Relaxed point defects in MnIr7 (Fm-3m)

Each is one defect in a periodic cell, named by the atoms that it adds and removes. Nearby atoms may have rearranged, and its site needn't be the most stable one. Unless it was free, the lattice is the bulk crystal's, which may come from another functional.

One Mn vacancy (Ir56Mn7, net moment 3.9 μB), relaxed in r2SCAN:
63
Lattice="-7.6665 -7.6665 0 7.6665 0 -7.68 15.3329 -15.3329 -15.36" pbc="T T T"
Ir 13.415 -21.081 -19.201
Ir 13.415 -17.251 -19.199
Ir 15.333 -15.333 -19.187
Ir 17.251 -13.415 -19.199
Ir 11.498 -21.081 -17.28
Ir 9.585 -19.168 -17.28
Ir 13.414 -19.165 -17.28
Ir 11.501 -17.252 -17.28
Ir 13.442 -15.333 -17.253
Ir 15.333 -13.442 -17.253
Ir 9.583 -17.249 -15.36
Ir 11.515 -15.333 -15.36
Ir 13.439 -13.439 -15.36
Ir 15.333 -11.515 -15.36
Ir 7.666 -17.25 -13.44
Ir 9.583 -15.333 -13.44
Ir 7.666 -13.416 -13.44
Ir 11.501 -13.414 -13.44
Ir 9.585 -11.498 -13.44
Ir 13.414 -11.501 -13.44
Ir 11.498 -9.585 -13.44
Ir 13.416 -7.666 -13.44
Ir 5.748 -13.415 -11.519
Mn 7.666 -11.5 -11.52
Ir 11.5 -11.5 -11.52
Ir 9.584 -9.584 -11.521
Mn 11.5 -7.666 -11.52
Ir 3.835 -13.414 -9.6
Ir 1.919 -11.498 -9.6
Ir 5.748 -11.501 -9.6
Ir 3.832 -9.585 -9.6
Ir 7.666 -9.583 -9.6
Ir 5.75 -7.666 -9.6
Ir 9.583 -7.666 -9.6
Ir 7.666 -5.75 -9.6
Ir 1.916 -13.417 -7.68
Mn 3.833 -11.5 -7.68
Ir 1.894 -9.561 -7.68
Ir 5.75 -9.583 -7.68
Ir 3.818 -7.666 -7.68
Mn 7.666 -7.666 -7.68
Ir 5.75 -5.75 -7.68
Ir 7.666 -3.818 -7.68
Ir 0 -9.558 -5.787
Ir 1.891 -7.666 -5.787
Ir 0 -5.775 -5.787
Ir 3.832 -5.748 -5.76
Ir 1.919 -3.835 -5.76
Ir 5.748 -3.832 -5.76
Ir 3.835 -1.919 -5.76
Ir 5.775 0 -5.787
Ir 0 -7.666 -3.853
Ir -1.918 -9.584 -3.841
Ir 1.918 -5.748 -3.841
Mn 0 -3.833 -3.84
Ir 3.833 -3.833 -3.84
Ir 1.918 -1.918 -3.839
Mn 3.833 0 -3.84
Ir -5.775 -7.666 -1.893
Ir 0 -1.891 -1.893
Ir -5.772 -5.772 0
Mn -3.833 -3.833 0
Ir -1.894 -1.894 0
